Relaxed structures from a DFT study of the asymmetric 46.4° grain boundary (12 -11 5)/(16 -3 -5) (Σ29) in CsCl-type RhAl

They can include metastable forms and reference structures, such as a clean host or a free molecule. Learned potentials proposed many of the starting structures, and made any amorphous part.

A form of the boundary (171 Al and 171 Rh atoms), relaxed in r2SCAN:
342
Lattice="8.9356 0 -0.0015 -3.9714 16.9076 0.009 3.264 -6.9447 30.7047" pbc="T T T"
Rh 7.448 1.484 0.079
Al 0.996 9.938 0.083
Rh 4.463 4.46 0.26
Al -1.984 12.915 0.27
Rh 1.488 7.431 0.435
Al 3.972 15.889 0.449
Al 4.965 1.951 0.61
Rh -1.489 10.407 0.607
Al 1.986 4.933 0.785
Rh 4.468 13.384 0.786
Al -0.993 7.898 0.97
Rh 1.49 16.349 0.959
Rh 2.482 2.42 1.127
Al 4.966 10.871 1.144
Rh -0.496 5.399 1.305
Al 1.986 13.855 1.317
Al 2.979 -0.088 1.492
Rh 5.462 8.36 1.481
Al 0.002 2.893 1.64
Rh 2.485 11.344 1.647
Al 5.95 5.862 1.845
Rh -0.498 14.321 1.836
Rh 0.5 0.378 2.005
Al 2.98 8.83 2.021
Rh 6.448 3.361 2.156
Al 0.007 11.819 2.173
Rh 3.468 6.33 2.358
Al -2.982 14.78 2.4
Al 6.95 0.844 2.532
Rh 0.499 9.287 2.516
Al 3.977 3.83 2.712
Rh -2.484 12.285 2.694
Al 0.991 6.791 2.928
Rh 3.478 15.251 2.896
Rh 4.472 1.305 3.037
Al -1.989 9.763 3.055
Rh 1.499 4.298 3.205
Al 3.992 12.77 3.219
Rh -1.495 7.256 3.415
Al 0.995 15.703 3.444
Al 1.989 1.78 3.578
Rh 4.475 10.228 3.559
Rh 1.5 13.223 3.735
Al 7.951 4.787 3.753
Rh 2.49 -0.73 3.928
Rh 8.43 2.271 4.027
Al 4.95 7.709 3.964
Al 1.991 10.714 4.067
Rh 5.447 5.232 4.265
Al -0.987 13.693 4.329
Al 8.931 -0.29 4.498
Rh 2.488 8.188 4.45
Rh -0.513 11.179 4.542
Al 5.952 2.736 4.607
Rh 5.47 14.16 4.844
Al 2.982 5.698 4.91
Rh 6.466 0.189 4.958
Al -0.019 8.614 5.015
Rh 3.474 3.182 5.107
Al 5.976 11.679 5.154
Rh 0.523 6.17 5.361
Rh 6.447 9.1 5.468
Al 3.038 14.629 5.527
Al 3.951 0.604 5.555
Al 1.046 3.733 5.617
Rh 3.487 12.136 5.564
Rh 1.481 1.145 5.928
Rh 0.554 15.082 5.86
Al 7.002 6.628 6.014
Rh 7.413 4.165 6.105
Al 3.905 9.532 6.083
Al 0.976 12.662 6.172
Al 7.909 1.634 6.386
Rh 4.507 7.083 6.397
Rh 1.423 10.094 6.364
Al 2.113 -1.324 6.484
Rh -1.541 13.09 6.738
Al 4.913 4.616 6.795
Rh 5.394 2.029 6.922
Al -1.051 10.479 6.938
Rh 8.617 -0.856 7.018
Al 2.118 7.618 7.09
Rh 2.476 5.117 7.401
Rh 5.386 10.936 7.411
Al 2.891 2.339 7.49
Al 6.219 -0.371 7.552
Rh -0.346 7.969 7.561
Al 4.965 13.608 7.72
Rh 0.427 3.089 7.821
Al 2.869 11.595 7.801
Al 6.091 8.469 7.986
Rh 2.454 14.053 8.025
Rh 3.866 -0.443 8.339
Al 6.845 3.463 8.404
Rh 6.399 5.959 8.419
Rh 0.377 11.848 8.404
Al -0.042 5.521 8.555
Al 8.571 1.106 8.841
Rh 2.083 9.611 8.927
Rh 4.353 3.518 9.04
Al -2.111 11.973 9.032
Al 1.525 -0.888 9.12
Rh 4.023 7.585 9.155
Al -0.293 14.081 9.32
Rh 6.121 1.283 9.527
Al -0.333 9.685 9.478
Al 1.837 3.556 9.665
Rh 4.224 11.856 9.73
Rh 8.056 -0.969 9.922
Al 1.594 7.43 9.877
Al 3.646 1.289 10.088
Rh 6.12 9.707 10.149
Al 3.707 5.486 10.337
Al 5.578 -1.038 10.38
Rh 8.196 3.3 10.398
Al 1.753 11.762 10.375
Rh 6.148 13.889 10.448
Rh -0.839 7.464 10.543
Rh 1.207 1.151 10.815
Al 3.684 9.564 10.776
Al 5.709 3.286 11.061
Al 5.639 7.371 11.104
Rh -0.771 11.722 11.065
Al 3.607 13.807 11.076
Rh 3.159 -1.009 11.213
Rh 1.146 5.367 11.176
Al 7.626 1.054 11.502
Rh 1.174 9.525 11.597
Rh 3.181 3.231 11.722
Al 5.672 11.651 11.733
Al 7.58 5.313 11.757
Rh 1.147 13.769 11.822
Al 9.584 -1.057 11.977
Rh 3.153 7.368 12.016
Rh 5.126 1.02 12.232
Al -1.327 9.452 12.16
Al 0.698 3.128 12.413
Rh 3.153 11.598 12.435
Al -1.327 13.713 12.509
Rh 5.134 5.25 12.564
Rh 7.092 -1.142 12.701
Al 0.621 7.324 12.69
Al 2.658 0.96 12.872
Rh 5.122 9.41 12.919
Rh 7.128 3.079 13.114
Al 0.674 11.529 13.112
Al 2.633 5.187 13.246
Rh 5.121 13.629 13.261
Al 4.607 -1.19 13.372
Rh 7.085 7.258 13.394
Rh 9.089 0.912 13.619
Al 2.649 9.358 13.612
Al 4.642 3.012 13.79
Rh -1.822 11.466 13.809
Al 2.618 13.571 13.933
Rh 0.145 5.109 13.967
Rh 2.135 -1.242 14.094
Al 4.609 7.209 14.109
Al 6.605 0.847 14.294
Rh 0.138 9.303 14.316
Rh 2.146 2.947 14.493
Al 4.63 11.396 14.495
Al 6.6 5.054 14.651
Rh 0.137 13.505 14.667
Al 8.57 -1.306 14.798
Rh 2.122 7.15 14.819
Rh 4.111 0.79 14.999
Al 6.595 9.243 14.996
Al 8.599 2.893 15.208
Rh 2.134 11.347 15.207
Al 10.565 -3.465 15.353
Rh 4.111 4.989 15.354
Rh 6.089 -1.369 15.502
Al -0.376 7.085 15.501
Al 1.628 0.736 15.713
Rh 4.112 9.188 15.71
Rh 6.101 2.828 15.89
Al -0.347 11.284 15.911
Rh 8.086 -3.527 16.042
Al 1.623 4.924 16.057
Al 3.593 -1.418 16.214
Rh 6.076 7.031 16.216
Rh 8.084 0.675 16.393
Al 1.618 9.131 16.415
Al 3.614 2.769 16.6
Rh 6.088 11.22 16.614
Rh 8.077 4.869 16.741
Al 5.605 -3.593 16.776
Rh 10.045 -1.488 16.9
Al 3.581 6.966 16.919
Al 5.574 0.62 17.097
Rh -0.866 9.066 17.09
Rh 1.138 2.72 17.314
Al 3.615 11.168 17.337
Rh 3.102 -3.651 17.447
Al 5.589 4.791 17.463
Al 7.549 -1.551 17.597
Rh 1.095 6.9 17.595
Rh 3.101 0.568 17.79
Al 5.565 9.018 17.837
Al 7.602 2.654 18.019
Rh 1.13 11.12 18.008
Rh 3.089 4.728 18.145
Al 9.55 -3.735 18.199
Rh 5.069 -1.62 18.273
Al 7.525 6.85 18.295
Al 9.55 0.526 18.549
Rh 3.097 8.958 18.476
Rh 5.07 2.61 18.693
Al -1.361 11.035 18.732
Rh 7.075 -3.791 18.886
Al 2.551 -1.673 18.975
Al 0.643 4.665 18.952
Rh 5.042 6.747 18.986
Rh 7.049 0.453 19.112
Al 0.597 8.924 19.206
Rh 7.077 4.611 19.532
Rh 5.064 10.987 19.495
Al 4.616 -3.829 19.633
Rh 8.994 -1.744 19.644
Al 2.584 2.607 19.605
Al 2.514 6.692 19.648
Al 4.539 0.414 19.932
Rh 7.016 8.828 19.894
Rh 9.062 2.514 20.165
Rh 2.075 -3.911 20.261
Al 6.47 -1.784 20.334
Rh 0.027 6.679 20.311
Al 2.644 11.016 20.329
Al 4.516 4.492 20.372
Rh 2.103 0.271 20.559
Al 4.577 8.69 20.62
Al 6.629 2.549 20.832
Rh 0.167 10.947 20.786
Rh 3.999 -1.878 20.979
Al 6.386 6.422 21.044
Al 8.556 0.293 21.23
Rh 2.102 8.695 21.182
Al 8.516 -4.103 21.389
Rh 4.2 2.393 21.554
Al 6.698 10.867 21.588
Al 10.334 -1.995 21.676
Rh 3.87 6.46 21.669
Rh 6.14 0.367 21.782
Al -0.348 8.872 21.868
Al 8.265 4.457 22.154
Rh 7.846 -1.87 22.305
Rh 1.824 4.019 22.29
Al 1.378 6.515 22.305
Rh 4.357 10.421 22.37
Rh 5.769 -4.075 22.684
Al 2.132 1.509 22.723
Al 5.354 -1.617 22.908
Rh 7.796 6.889 22.888
Al 3.258 -3.63 22.988
Rh 8.568 2.009 23.147
Al 5.332 7.639 23.218
Al 2.003 10.349 23.157
Rh 2.837 -0.958 23.298
Rh 5.747 4.861 23.308
Al 6.105 2.36 23.619
Rh -0.395 10.834 23.69
Al 9.274 -0.5 23.77
Rh 2.828 7.95 23.787
Al 3.31 5.362 23.914
Rh 9.764 -3.111 23.97
Al 6.11 11.302 24.224
Rh 6.8 -0.116 24.344
Rh 3.716 2.895 24.312
Al 0.314 8.344 24.323
Al 7.247 -2.684 24.536
Al 4.318 0.447 24.626
Rh 0.81 5.813 24.604
Al 1.221 3.35 24.695
Rh 7.669 -5.104 24.848
Rh 6.742 8.833 24.781
Rh 4.735 -2.158 25.145
Al 7.177 6.245 25.092
Al 5.185 -4.651 25.181
Rh 1.776 0.878 25.241
Al 4.272 9.374 25.154
Rh 7.7 3.808 25.348
Al 2.247 -1.701 25.555
Rh 4.749 6.797 25.602
Al 8.242 1.364 25.694
Al 5.241 4.28 25.799
Rh 1.756 9.789 25.751
Rh 2.753 -4.182 25.865
Al 2.271 7.243 26.101
Rh 8.736 -1.2 26.166
Al -0.708 10.268 26.211
Rh 5.735 1.79 26.258
Al 9.21 -3.715 26.38
Rh 2.776 4.746 26.443
Al 6.232 -0.736 26.642
Al 3.273 2.269 26.745
Rh -0.207 7.707 26.682
Rh 5.733 10.708 26.781
Rh 6.723 -3.245 26.973
Al 0.271 5.191 26.956
Rh 3.748 -0.25 27.15
Al 6.234 8.198 27.13
Al 7.228 -5.725 27.265
Rh 9.718 2.722 27.293
Al 4.231 -2.792 27.49
Rh 6.724 5.68 27.503
Al 10.211 0.215 27.654
Rh 3.751 8.674 27.671
Rh 4.745 -5.273 27.813
Al 7.232 3.187 27.78
Rh 10.707 -2.307 28.014
Al 4.246 6.148 27.997
Rh 7.724 0.691 28.193
Al 1.273 9.134 28.176
Al 11.205 -4.802 28.309
Rh 4.755 3.648 28.351
Al 8.216 -1.841 28.536
Rh 1.775 6.617 28.553
Al 5.243 1.149 28.688
Rh 7.723 9.6 28.703
Rh 8.721 -4.343 28.873
Al 2.273 4.116 28.863
Rh 5.738 -1.366 29.061
Al 8.221 7.085 29.069
Rh 2.761 1.618 29.228
Al 5.244 10.066 29.217
Al 6.236 -3.877 29.391
Rh 8.719 4.579 29.404
Al 3.257 -0.893 29.565
Rh 5.741 7.558 29.581
Rh 6.733 -6.371 29.75
Al 9.216 2.08 29.739
Rh 3.755 -3.406 29.923
Al 6.237 5.045 29.924
Rh 9.712 -0.429 30.101
Al 3.258 8.027 30.099
Al 4.251 -5.911 30.26
Rh 6.735 2.547 30.274
Al 10.207 -2.937 30.439
Rh 3.76 5.519 30.449
Al 7.227 0.041 30.625
Rh 0.775 8.494 30.63

A form of the boundary (185 Al and 185 Rh atoms), relaxed in r2SCAN:
370
Lattice="8.9356 0 0.0017 -3.9714 16.9076 -0.0019 1.269 7.3212 33.1448" pbc="T T T"
Rh 2.977 1.485 0.1
Al 5.456 9.937 0.097
Rh 0.002 4.46 0.261
Al 2.481 12.912 0.259
Rh 5.956 7.435 0.431
Al -0.496 15.89 0.434
Al 0.495 1.952 0.633
Rh 2.975 10.401 0.618
Al 6.457 4.928 0.787
Rh -0.003 13.38 0.778
Al 3.478 7.904 0.96
Rh -2.98 16.359 0.952
Rh 6.952 2.415 1.139
Al 0.493 10.871 1.148
Rh 3.974 5.394 1.304
Al -2.482 13.848 1.31
Rh 0.993 8.374 1.482
Al 3.474 16.826 1.49
Al 4.469 2.886 1.668
Rh -1.987 11.335 1.656
Al 1.497 5.869 1.814
Rh 3.971 14.318 1.812
Al -1.496 8.835 2.022
Rh 0.991 17.293 2.005
Rh 1.99 3.351 2.186
Al 4.467 11.803 2.198
Rh -0.992 6.333 2.338
Al 1.494 14.794 2.34
Rh 4.957 9.304 2.534
Al 2.474 0.843 2.573
Al -0.495 3.816 2.715
Rh 1.986 12.263 2.689
Al 5.468 6.806 2.884
Rh -0.997 15.259 2.861
Rh 0.001 1.316 3.072
Al 2.479 9.764 3.109
Rh 5.962 4.278 3.215
Al -0.501 12.738 3.226
Rh 2.988 7.271 3.383
Al 5.476 15.742 3.383
Al 6.454 1.767 3.624
Rh -0.006 10.232 3.591
Rh 5.961 13.202 3.728
Al 3.483 4.752 3.765
Al 0.508 7.762 3.929
Rh 2.984 16.198 3.908
Rh 3.978 2.241 4.099
Al 6.438 10.686 4.141
Rh 1 5.237 4.215
Al 3.479 13.69 4.236
Rh 6.937 8.21 4.44
Al 0.499 16.664 4.494
Rh 3.976 11.166 4.626
Al 1.482 2.682 4.678
Rh 0.971 14.154 4.712
Al 7.443 5.712 4.777
Rh -1.984 17.129 5.014
Rh 7.951 3.161 5.137
Al 4.47 8.677 5.083
Al 1.469 11.59 5.19
Rh 4.963 6.162 5.28
Al -1.477 14.648 5.316
Rh 2.01 9.146 5.538
Rh -1 12.079 5.64
Al 5.444 3.592 5.712
Rh 4.975 15.11 5.731
Al 4.516 17.602 5.704
Al 2.54 6.709 5.801
Rh 2.031 18.049 6.05
Rh 2.974 4.105 6.133
Al -0.445 9.608 6.186
Rh -0.034 7.14 6.276
Al 5.396 12.514 6.261
Al 2.469 15.631 6.337
Rh 2.912 13.075 6.536
Al 3.551 1.628 6.622
Al 0.454 4.614 6.566
Rh 5.994 10.065 6.572
Rh -0.05 16.069 6.906
Al 6.404 7.603 6.967
Rh 6.897 5.027 7.092
Al 0.444 13.461 7.113
Rh 1.125 2.129 7.187
Al 3.604 10.597 7.264
Rh 3.964 8.097 7.57
Rh -2.053 13.928 7.581
Al 7.643 2.601 7.749
Al 4.382 5.344 7.674
Rh 1.142 10.955 7.732
Al -2.469 16.607 7.924
Rh 1.91 6.075 8.006
Al 4.364 14.575 7.971
Al -1.357 11.459 8.153
Rh 3.932 17.032 8.196
Rh 5.182 2.828 8.254
Al -0.604 6.459 8.582
Rh -1.045 8.954 8.589
Rh 1.872 14.845 8.578
Al 1.448 8.511 8.736
Al 1.085 4.104 9.021
Rh 3.574 12.591 9.096
Rh 5.85 6.529 9.217
Al -0.6 14.963 9.206
Al 1.196 17.21 9.16
Al 2.986 2.135 9.274
Rh 5.516 10.565 9.332
Al 1.16 12.67 9.649
Rh 7.587 4.278 9.704
Al 3.327 6.572 9.84
Rh 5.721 14.834 9.897
Al 3.09 10.412 10.056
Rh -3.377 18.929 10.087
Al 5.125 4.295 10.262
Rh -1.324 12.685 10.317
Al 5.204 8.475 10.532
Al 3.247 14.737 10.542
Rh 0.746 6.293 10.579
Rh -1.29 16.89 10.585
Al 3.101 18.858 10.566
Rh 0.656 10.448 10.719
Al 5.178 12.543 10.946
Rh 2.69 4.148 10.972
Al 7.196 6.285 11.24
Rh 0.723 14.69 11.239
Al 5.114 16.791 11.238
Al 7.135 10.355 11.283
Rh 0.695 18.878 11.309
Rh 2.633 8.357 11.367
Al 0.175 4.045 11.674
Rh 2.672 12.502 11.769
Rh 4.668 6.22 11.899
Al 0.131 8.302 11.937
Al -1.764 14.642 11.891
Rh 2.653 16.748 11.978
Al -1.824 18.84 12.129
Rh 4.649 10.351 12.197
Al 0.167 12.436 12.328
Rh 6.614 4.006 12.403
Al 2.187 6.116 12.59
Rh 4.653 14.581 12.595
Al 0.173 16.71 12.642
Rh 6.624 8.234 12.76
Al 2.114 10.31 12.87
Rh 4.62 18.756 12.87
Al 4.15 3.938 13.025
Rh 6.617 12.394 13.089
Rh 8.616 6.065 13.291
Al 2.172 14.514 13.269
Al 4.126 8.171 13.429
Rh -2.317 16.62 13.421
Al 2.126 18.702 13.517
Rh -0.353 10.242 13.572
Rh 1.646 3.898 13.787
Al 4.148 12.343 13.779
Al 6.129 5.997 13.965
Rh -0.326 14.453 13.965
Al 4.11 16.562 14.081
Rh 1.635 8.094 14.161
Al 6.109 10.195 14.289
Rh -0.342 18.656 14.254
Al 8.096 3.833 14.461
Rh 1.634 12.286 14.489
Al 6.126 14.385 14.646
Rh 3.64 5.931 14.669
Al 8.092 8.041 14.833
Rh 1.631 16.499 14.813
Rh 3.621 10.134 14.997
Al -2.837 18.589 14.964
Rh 5.607 3.774 15.176
Al -0.842 12.227 15.156
Al 1.152 5.878 15.373
Rh 3.63 14.334 15.359
Al -0.845 16.437 15.497
Rh 5.601 7.973 15.555
Al 1.125 10.071 15.683
Rh 3.614 18.531 15.674
Al 3.128 3.717 15.869
Rh 5.61 12.171 15.884
Al 1.145 14.274 16.048
Rh 7.594 5.815 16.067
Al 3.12 7.911 16.236
Rh 5.606 16.374 16.201
Rh 7.585 10.014 16.398
Al 1.128 18.473 16.372
Rh 0.638 3.659 16.573
Al 3.12 12.113 16.573
Rh -1.346 14.213 16.747
Al 5.112 5.754 16.773
Rh 0.634 7.853 16.944
Al 3.12 16.315 16.909
Al 5.094 9.952 17.097
Rh -1.354 18.412 17.078
Rh 0.629 12.056 17.261
Al 3.112 20.509 17.276
Rh 2.625 5.695 17.471
Al 5.114 14.155 17.462
Al 7.084 7.79 17.648
Rh 0.638 16.254 17.59
Rh 2.609 9.892 17.786
Al 5.088 18.349 17.772
Al 7.081 12 17.989
Rh 0.633 20.453 17.969
Rh 2.618 14.093 18.148
Al 9.077 5.637 18.181
Rh 4.608 7.728 18.332
Al -1.853 16.186 18.312
Al 0.113 9.841 18.499
Rh 2.6 18.295 18.476
Rh 4.605 11.941 18.656
Al -1.857 20.394 18.684
Rh 6.581 5.57 18.891
Al 0.13 14.032 18.856
Rh 4.604 16.133 18.984
Al 2.13 7.664 19.064
Rh 6.565 9.773 19.18
Al 0.11 18.23 19.18
Al 2.092 11.884 19.366
Rh 4.593 20.329 19.358
Al 4.114 5.525 19.628
Rh 6.593 13.985 19.573
Rh 8.557 7.607 19.724
Al 2.113 16.055 19.716
Al 4.068 9.712 19.876
Rh -2.377 18.162 19.854
Rh -0.377 11.832 20.057
Al 2.089 20.288 20.12
Rh 1.62 5.47 20.275
Al 4.125 13.917 20.275
Rh -0.384 15.992 20.385
Al 6.066 7.517 20.503
Rh 1.587 9.645 20.55
Al 4.052 18.11 20.555
Rh -0.374 20.221 20.742
Al 6.073 11.79 20.817
Rh 1.59 13.875 20.948
Al 8.064 5.386 21.016
Rh 3.586 7.479 21.167
Al 6.108 15.925 21.208
Rh 1.571 18.007 21.246
Al 8.003 9.585 21.255
Rh 3.568 11.725 21.376
Al 6.064 20.182 21.471
Rh 5.544 5.348 21.836
Rh 3.606 15.869 21.778
Al 1.125 7.435 21.907
Rh 5.516 9.537 21.906
Al -0.895 13.872 21.862
Al -0.956 17.942 21.905
Al 1.062 11.683 22.199
Rh 3.55 20.078 22.173
Rh 5.583 13.779 22.426
Al 3.139 5.368 22.579
Rh 7.529 7.337 22.56
Al 2.992 9.489 22.603
Al 1.036 15.752 22.614
Rh 5.493 17.933 22.567
Rh 7.563 11.541 22.828
Al 1.114 19.931 22.883
Rh 9.616 5.297 23.058
Al 3.15 13.815 23.089
Rh 0.518 9.393 23.248
Al 2.912 17.655 23.305
Rh -1.348 19.948 23.441
Al 5.079 11.556 23.496
Rh 0.723 13.662 23.813
Al 6.84 9.263 23.939
Rh 0.389 17.698 23.928
Al 3.253 22.092 23.871
Al 5.043 7.016 23.985
Rh 2.665 11.635 24.049
Al 5.155 20.122 24.124
Al 4.791 15.716 24.409
Rh 4.367 9.381 24.567
Rh 7.284 15.273 24.556
Al 6.843 17.767 24.563
Rh 2.307 7.194 24.949
Rh 1.057 21.399 24.891
Al 7.597 12.767 24.992
Rh 4.33 18.152 25.139
Al 8.709 7.619 25.221
Al 1.875 9.651 25.175
Rh 5.097 13.271 25.413
Al -1.403 21.626 25.396
Al 1.857 18.883 25.471
Rh 8.293 10.298 25.564
Rh 2.276 16.13 25.575
Al 2.636 13.629 25.881
Al 5.795 10.766 26.032
Rh 5.114 22.098 25.958
Rh -0.658 19.2 26.053
Rh 6.289 8.158 26.239
Al -0.164 16.623 26.178
Al 2.688 22.599 26.523
Rh 3.328 11.152 26.609
Rh 0.246 14.161 26.573
Al 5.785 19.613 26.579
Al 3.77 8.596 26.808
Al 0.844 11.713 26.884
Rh 6.273 17.086 26.869
Al 6.684 14.618 26.959
Rh 3.265 20.121 27.012
Rh 4.208 6.178 27.095
Al 3.7 17.517 27.344
Al 1.724 6.624 27.441
Rh 1.265 9.116 27.414
Al 0.796 20.634 27.433
Rh 7.24 12.147 27.505
Rh 4.23 15.081 27.607
Al 7.716 9.579 27.829
Rh 1.276 18.064 27.865
Al 4.77 12.636 27.955
Rh -1.711 21.066 28.009
Rh 8.224 7.097 28.131
Al 1.769 15.55 28.062
Rh 5.268 10.072 28.433
Al -1.204 18.514 28.368
Rh 2.263 13.061 28.519
Al 4.757 21.544 28.467
Al 5.74 7.563 28.651
Rh -0.697 16.017 28.705
Al 2.761 10.537 28.909
Rh 5.24 18.989 28.93
Al -0.199 13.541 29.005
Rh 2.261 21.986 29.046
Rh 3.255 8.028 29.237
Al 5.731 16.465 29.216
Rh 0.278 11.024 29.417
Al 2.756 19.474 29.38
Al -0.214 22.46 29.521
Rh 6.246 13.994 29.555
Al 0.763 8.485 29.762
Rh 3.251 16.955 29.763
Al 6.741 11.489 29.919
Rh 0.277 19.948 29.93
Al 3.76 14.462 30.036
Rh 6.239 22.91 30.073
Rh 7.237 8.967 30.284
Al 0.772 17.421 30.261
Al 6.734 20.41 30.43
Rh 4.253 11.964 30.456
Rh 1.282 14.922 30.611
Al 3.766 23.383 30.572
Al 4.745 9.433 30.806
Rh 7.231 17.894 30.807
Al 1.772 12.423 30.948
Rh 4.25 20.875 30.959
Rh 5.249 6.934 31.14
Al 7.735 15.391 31.123
Rh 2.268 9.909 31.333
Al 4.742 18.357 31.331
Rh 8.227 12.892 31.489
Al 1.77 21.341 31.477
Al 2.765 7.401 31.655
Rh 5.246 15.853 31.663
Al 8.721 10.378 31.835
Rh 2.266 18.833 31.841
Al 5.747 13.355 31.998
Rh -0.712 21.812 32.006
Rh 9.219 7.867 32.193
Al 2.762 16.322 32.185
Rh 6.242 10.846 32.367
Al -0.217 19.299 32.358
Rh 3.264 13.825 32.527
Al 5.744 22.274 32.512
Al 6.735 8.336 32.711
Rh 0.283 16.792 32.714
Al 3.759 11.314 32.886
Rh 6.238 19.767 32.884
Al 0.783 14.29 33.048
Rh 3.262 22.742 33.045
